Relaxed structures: R-3m PdCoO2(0001) on Pnma PbBi2S4(001)

15 cells of PdCoO2(0001) on 2 of PbBi2S4(001), with [1-210] along [010]; the film is strained by −3.4% and −3.6% in the plane and +1.7% along its normal. The learned potential PET-MAD placed the film on the substrate, for up to three pairs of terminations. DFT then relaxed up to 6 Å on each side of the interface, with the rest of the substrate held and the rest of the film rigid, and the same atoms of each slab alone.

The interface (32 Bi, 30 Co, 60 O, 16 Pb, 30 Pd and 64 S atoms), relaxed in r2SCAN+rVV10:
232
Lattice="-8.1635 0 0 -4.0817 -11.7526 0 0 0 53.76" pbc="T T F"
S -7.143 -0.302 6.936
S -3.061 -0.302 6.936
S -9.183 -8.632 7.189
S -5.101 -8.632 7.189
Pb -7.14 -2.85 8.141
Pb -3.058 -2.85 8.141
Bi -9.183 -10.957 8.337
Bi -5.101 -10.957 8.337
Bi -7.138 -7.422 8.698
Bi -3.056 -7.422 8.698
S -9.186 -5.32 8.65
S -5.104 -5.32 8.65
S -5.102 -2.029 9.897
S -1.02 -2.029 9.897
S -11.227 -9.793 10.269
S -7.145 -9.793 10.269
Bi -9.181 -4.775 11.309
Bi -5.099 -4.775 11.309
S -7.141 -6.539 11.413
S -3.06 -6.539 11.413
Bi -7.144 -0.81 11.727
Bi -3.062 -0.81 11.727
Pb -9.184 -8.84 12.275
Pb -5.102 -8.84 12.275
S -7.143 -3.078 12.968
S -3.061 -3.078 12.968
S -9.184 -11.547 13.16
S -5.102 -11.547 13.16
S -9.184 -5.671 14.226
S -5.102 -5.671 14.226
S -11.225 -8.954 14.418
S -7.143 -8.954 14.418
Pb -9.184 -2.964 15.111
Pb -5.102 -2.964 15.111
Bi -7.143 -6.668 15.744
Bi -3.061 -6.668 15.744
Bi -9.184 -10.552 15.909
Bi -5.102 -10.552 15.909
S -7.143 -0.627 15.997
S -3.061 -0.627 15.997
S -7.143 -3.942 17.145
S -3.061 -3.942 17.145
S -9.184 -7.811 17.504
S -5.102 -7.811 17.504
S -9.184 -11.126 18.652
S -5.102 -11.126 18.652
Bi -7.143 -1.201 18.74
Bi -3.061 -1.201 18.74
Bi -9.184 -5.085 18.904
Bi -5.102 -5.085 18.904
Pb -7.143 -8.789 19.538
Pb -3.061 -8.789 19.538
S -5.102 -2.798 20.231
S -1.02 -2.798 20.231
S -7.143 -6.081 20.423
S -3.061 -6.081 20.423
S -7.143 -0.205 21.489
S -3.061 -0.205 21.489
S -9.184 -8.674 21.681
S -5.102 -8.674 21.681
Pb -7.143 -2.912 22.374
Pb -3.061 -2.912 22.374
Bi -9.184 -10.961 23.008
Bi -5.102 -10.961 23.008
Bi -7.143 -7.077 23.172
Bi -3.061 -7.077 23.172
S -9.184 -5.25 23.26
S -5.102 -5.25 23.26
S -5.102 -1.934 24.408
S -1.02 -1.934 24.408
S -11.225 -9.818 24.767
S -7.143 -9.818 24.767
S -7.143 -6.503 25.915
S -3.061 -6.503 25.915
Bi -9.184 -4.675 26.003
Bi -5.102 -4.675 26.003
Bi -7.143 -0.791 26.168
Bi -3.061 -0.791 26.168
Pb -9.184 -8.84 26.801
Pb -5.102 -8.84 26.801
S -7.143 -3.078 27.494
S -3.061 -3.078 27.494
S -9.184 -11.547 27.686
S -5.102 -11.547 27.686
S -9.184 -5.671 28.752
S -5.102 -5.671 28.752
S -11.225 -8.954 28.944
S -7.143 -8.954 28.944
Pb -9.184 -2.964 29.637
Pb -5.102 -2.964 29.637
Bi -9.182 -10.624 30.294
Bi -5.105 -10.629 30.294
Bi -7.144 -6.679 30.287
Bi -3.061 -6.655 30.281
S -7.145 -0.529 30.845
S -3.062 -0.508 30.906
S -3.064 -4.071 31.591
S -7.143 -4.095 31.689
S -9.177 -7.713 32.002
S -5.112 -7.699 32.008
Bi -9.194 -5.242 33.234
Bi -5.089 -5.237 33.233
Pb -11.223 -8.89 34.104
Bi -7.149 -1.471 34.117
Pb -7.149 -9.009 34.381
S -9.534 -11.108 34.548
S -4.766 -11.101 34.549
Bi -3.058 -0.738 34.555
S -7.145 -6.281 34.702
S -5.07 -3.069 34.989
S -1.069 -3.079 34.989
S -3.066 -5.982 35.081
Pd -9.808 -11.141 36.814
Pd -4.503 -11.132 36.814
Pd -11.231 -8.87 36.761
Pd -8.493 -8.802 36.751
Pd -5.816 -8.796 36.756
Pd -3.071 -4.224 36.835
Pd -7.152 -1.651 36.783
Pd -7.153 -11.214 36.851
Pd -9.902 -6.516 36.902
Pd -4.4 -6.514 36.902
Pd -7.149 -6.407 36.924
Pd -8.519 -4.06 36.929
Pd -5.794 -4.054 36.924
Pd -4.445 -1.847 36.877
Pd -1.688 -1.839 36.871
O -9.877 -11.169 38.915
O -4.434 -11.168 38.916
O -3.074 -4.114 38.945
O -7.156 -1.776 38.946
O -7.155 -11.155 38.976
O -8.515 -8.828 38.971
O -5.796 -8.828 38.973
O -3.074 -8.832 38.968
O -9.853 -6.503 38.967
O -7.155 -6.493 38.966
O -4.458 -6.503 38.966
O -8.497 -4.15 38.966
O -5.815 -4.149 38.964
O -4.424 -1.752 38.952
O -1.72 -1.753 38.952
Co -4.436 -4.914 39.947
Co -1.713 -4.914 39.948
Co -8.51 -2.554 39.947
Co -5.801 -2.553 39.946
Co -3.073 -2.553 39.947
Co -7.156 -0.208 39.934
Co -9.88 -9.612 39.954
Co -7.156 -9.604 39.971
Co -4.431 -9.612 39.955
Co -8.514 -7.275 39.969
Co -5.796 -7.275 39.97
Co -3.074 -7.275 39.955
Co -7.155 -4.921 39.972
Co -4.435 -0.193 39.95
Co -1.712 -0.193 39.95
O -5.799 -0.989 40.95
O -11.237 -10.402 40.959
O -8.52 -10.394 40.968
O -5.791 -10.394 40.968
O -9.88 -8.049 40.967
O -7.155 -8.041 40.979
O -4.431 -8.049 40.967
O -8.524 -5.694 40.969
O -5.787 -5.693 40.968
O -3.075 -5.688 40.954
O -7.155 -3.34 40.957
O -4.433 -3.342 40.952
O -1.714 -3.342 40.953
O -3.073 -0.982 40.959
O -0.347 -0.989 40.95
Pd -11.236 -10.397 42.962
Pd -8.515 -10.397 42.962
Pd -5.794 -10.397 42.962
Pd -9.875 -8.046 42.962
Pd -7.154 -8.046 42.962
Pd -4.433 -8.046 42.962
Pd -8.515 -5.696 42.962
Pd -5.794 -5.696 42.962
Pd -3.073 -5.696 42.962
Pd -7.154 -3.345 42.962
Pd -4.433 -3.345 42.962
Pd -1.712 -3.345 42.962
Pd -5.794 -0.995 42.962
Pd -3.073 -0.995 42.962
Pd -0.351 -0.995 42.962
O -11.233 -10.401 44.927
O -8.512 -10.401 44.927
O -5.791 -10.401 44.927
O -9.873 -8.05 44.927
O -7.152 -8.05 44.927
O -4.43 -8.05 44.927
O -8.512 -5.7 44.927
O -5.791 -5.7 44.927
O -3.07 -5.7 44.927
O -7.151 -3.349 44.927
O -4.43 -3.349 44.927
O -1.709 -3.349 44.927
O -5.791 -0.999 44.927
O -3.07 -0.999 44.927
O -0.349 -0.999 44.927
Co -9.874 -11.183 45.958
Co -7.153 -11.183 45.958
Co -4.431 -11.183 45.958
Co -8.513 -8.832 45.958
Co -5.792 -8.832 45.958
Co -3.071 -8.832 45.958
Co -9.874 -6.482 45.958
Co -7.153 -6.482 45.958
Co -4.431 -6.482 45.958
Co -8.513 -4.131 45.958
Co -5.792 -4.131 45.958
Co -3.071 -4.131 45.958
Co -7.153 -1.781 45.958
Co -4.431 -1.781 45.958
Co -1.71 -1.781 45.958
O -9.874 -9.615 46.869
O -7.153 -9.615 46.869
O -4.432 -9.615 46.869
O -8.514 -7.264 46.869
O -5.793 -7.264 46.869
O -3.072 -7.264 46.869
O -7.153 -4.914 46.869
O -4.432 -4.914 46.869
O -1.711 -4.914 46.869
O -8.514 -2.563 46.869
O -5.793 -2.563 46.869
O -3.072 -2.563 46.869
O -7.153 -0.213 46.869
O -4.432 -0.213 46.869
O -1.711 -0.213 46.869

The strained slab of R-3m PdCoO2(0001) alone (30 Co, 60 O and 30 Pd atoms), relaxed in r2SCAN+rVV10:
120
Lattice="-8.1635 0 0 -4.0817 -11.7526 0 0 0 23.04" pbc="T T F"
Pd -9.871 -11.178 6.5
Pd -7.15 -11.178 6.5
Pd -4.429 -11.178 6.5
Pd -8.51 -8.828 6.5
Pd -5.789 -8.828 6.5
Pd -3.068 -8.828 6.5
Pd -9.871 -6.477 6.5
Pd -7.15 -6.477 6.5
Pd -4.429 -6.477 6.5
Pd -8.51 -4.127 6.5
Pd -5.789 -4.127 6.5
Pd -3.068 -4.127 6.5
Pd -7.15 -1.776 6.5
Pd -4.429 -1.776 6.5
Pd -1.707 -1.776 6.5
O -9.88 -11.189 8.59
O -7.158 -11.189 8.59
O -4.437 -11.189 8.59
O -8.519 -8.838 8.59
O -5.798 -8.838 8.59
O -3.076 -8.838 8.59
O -9.879 -6.488 8.59
O -7.158 -6.488 8.59
O -4.437 -6.488 8.59
O -8.519 -4.137 8.59
O -5.798 -4.137 8.59
O -3.077 -4.137 8.59
O -7.158 -1.787 8.59
O -4.437 -1.787 8.59
O -1.716 -1.787 8.59
Co -9.879 -9.621 9.588
Co -7.158 -9.621 9.588
Co -4.437 -9.621 9.588
Co -8.519 -7.27 9.589
Co -5.798 -7.27 9.589
Co -3.077 -7.27 9.589
Co -7.158 -4.92 9.588
Co -4.437 -4.92 9.588
Co -1.716 -4.92 9.588
Co -8.519 -2.569 9.589
Co -5.798 -2.569 9.589
Co -3.077 -2.569 9.589
Co -7.158 -0.218 9.588
Co -4.437 -0.219 9.588
Co -1.716 -0.219 9.588
O -11.24 -10.403 10.597
O -8.519 -10.403 10.597
O -5.798 -10.403 10.597
O -9.879 -8.052 10.597
O -7.158 -8.052 10.597
O -4.437 -8.052 10.597
O -8.519 -5.702 10.597
O -5.797 -5.702 10.597
O -3.076 -5.702 10.597
O -7.158 -3.351 10.597
O -4.437 -3.351 10.597
O -1.716 -3.351 10.597
O -5.797 -1.001 10.597
O -3.076 -1 10.597
O -0.355 -1.001 10.597
Pd -11.239 -10.405 12.605
Pd -8.517 -10.405 12.605
Pd -5.796 -10.405 12.605
Pd -9.878 -8.055 12.605
Pd -7.157 -8.055 12.605
Pd -4.436 -8.055 12.605
Pd -8.517 -5.705 12.605
Pd -5.796 -5.705 12.605
Pd -3.075 -5.705 12.605
Pd -7.157 -3.354 12.605
Pd -4.436 -3.354 12.605
Pd -1.714 -3.354 12.605
Pd -5.796 -1.004 12.605
Pd -3.075 -1.004 12.605
Pd -0.354 -1.004 12.605
O -11.236 -10.41 14.57
O -8.514 -10.41 14.57
O -5.793 -10.41 14.57
O -9.875 -8.059 14.57
O -7.154 -8.059 14.57
O -4.433 -8.059 14.57
O -8.514 -5.709 14.57
O -5.793 -5.709 14.57
O -3.072 -5.709 14.57
O -7.154 -3.358 14.57
O -4.433 -3.358 14.57
O -1.712 -3.358 14.57
O -5.793 -1.008 14.57
O -3.072 -1.008 14.57
O -0.351 -1.008 14.57
Co -9.876 -11.192 15.6
Co -7.155 -11.192 15.6
Co -4.434 -11.192 15.6
Co -8.516 -8.841 15.6
Co -5.795 -8.841 15.6
Co -3.073 -8.841 15.6
Co -9.876 -6.491 15.6
Co -7.155 -6.491 15.6
Co -4.434 -6.491 15.6
Co -8.516 -4.14 15.6
Co -5.795 -4.14 15.6
Co -3.073 -4.14 15.6
Co -7.155 -1.79 15.6
Co -4.434 -1.79 15.6
Co -1.713 -1.79 15.6
O -9.877 -9.624 16.512
O -7.156 -9.624 16.512
O -4.435 -9.624 16.512
O -8.516 -7.273 16.512
O -5.795 -7.273 16.512
O -3.074 -7.273 16.512
O -7.156 -4.923 16.512
O -4.435 -4.923 16.512
O -1.714 -4.923 16.512
O -8.516 -2.572 16.512
O -5.795 -2.572 16.512
O -3.074 -2.572 16.512
O -7.156 -0.222 16.512
O -4.435 -0.222 16.512
O -1.714 -0.222 16.512
